Relaxed structures: Fddd TiGe2(111) on P-31m Ta2N(10-10)

4 cells of TiGe2(111) on 4 of Ta2N(10-10), with [10-1] along [1-210]; the film is strained by +4.8% and +2.3% in the plane and −1.7% along its normal. The learned potential PET-MAD placed the film on the substrate, for up to three pairs of terminations. DFT then relaxed up to 6 Å on each side of the interface, with the rest of the substrate held and the rest of the film rigid, and the same atoms of each slab alone.

The strained slab of Fddd TiGe2(111) alone (48 Ge and 24 Ti atoms), relaxed in r2SCAN+rVV10:
72
Lattice="0 5.2791 0 -19.6928 0 0 0 0 24" pbc="T T F"
Ge -14.687 0.996 6.691
Ge -19.61 2.316 6.691
Ge -4.841 3.634 6.691
Ge -9.764 4.956 6.691
Ge -2.782 0.234 7.325
Ge -7.704 1.554 7.325
Ge -12.628 2.873 7.325
Ge -17.551 4.193 7.325
Ti -12.231 0.188 7.729
Ti -17.154 1.508 7.729
Ti -2.385 2.828 7.729
Ti -7.308 4.147 7.729
Ti -0.274 0.127 8.694
Ti -5.197 1.446 8.694
Ti -10.121 2.766 8.694
Ti -15.044 4.086 8.694
Ge -9.52 0.193 9.076
Ge -14.443 1.512 9.076
Ge -19.366 2.832 9.076
Ge -4.597 4.152 9.076
Ge -17.395 0.061 9.894
Ge -2.625 1.381 9.894
Ge -7.548 2.701 9.894
Ge -12.471 4.021 9.894
Ge -6.947 0.095 10.217
Ge -11.87 1.415 10.217
Ge -16.794 2.735 10.217
Ge -2.024 4.054 10.217
Ge -14.777 0.129 11.202
Ge -0.008 1.448 11.202
Ge -4.931 2.768 11.202
Ge -9.854 4.088 11.202
Ti -4.349 0.157 11.485
Ti -9.272 1.476 11.485
Ti -14.195 2.796 11.485
Ti -19.118 4.116 11.485
Ti -12.186 0.156 12.52
Ti -17.109 1.476 12.52
Ti -2.339 2.795 12.52
Ti -7.263 4.115 12.52
Ge -1.711 0.186 12.77
Ge -6.635 1.506 12.77
Ge -11.558 2.826 12.77
Ge -16.481 4.145 12.77
Ge -9.594 0.174 13.786
Ge -14.518 1.494 13.786
Ge -19.441 2.814 13.786
Ge -4.671 4.134 13.786
Ge -18.825 0.174 14.072
Ge -4.056 1.494 14.072
Ge -8.979 2.813 14.072
Ge -13.902 4.133 14.072
Ge -7.022 0.136 14.893
Ge -11.945 1.456 14.893
Ge -16.869 2.776 14.893
Ge -2.099 4.096 14.893
Ti -16.246 0.182 15.342
Ti -1.476 1.502 15.342
Ti -6.399 2.822 15.342
Ti -11.322 4.142 15.342
Ti -4.319 0.132 16.275
Ti -9.242 1.452 16.275
Ti -14.165 2.772 16.275
Ti -19.088 4.091 16.275
Ge -13.745 0.097 16.625
Ge -18.669 1.417 16.625
Ge -3.899 2.736 16.625
Ge -8.822 4.056 16.625
Ge -6.768 0.677 17.285
Ge -11.691 1.996 17.285
Ge -16.614 3.316 17.285
Ge -1.845 4.636 17.285
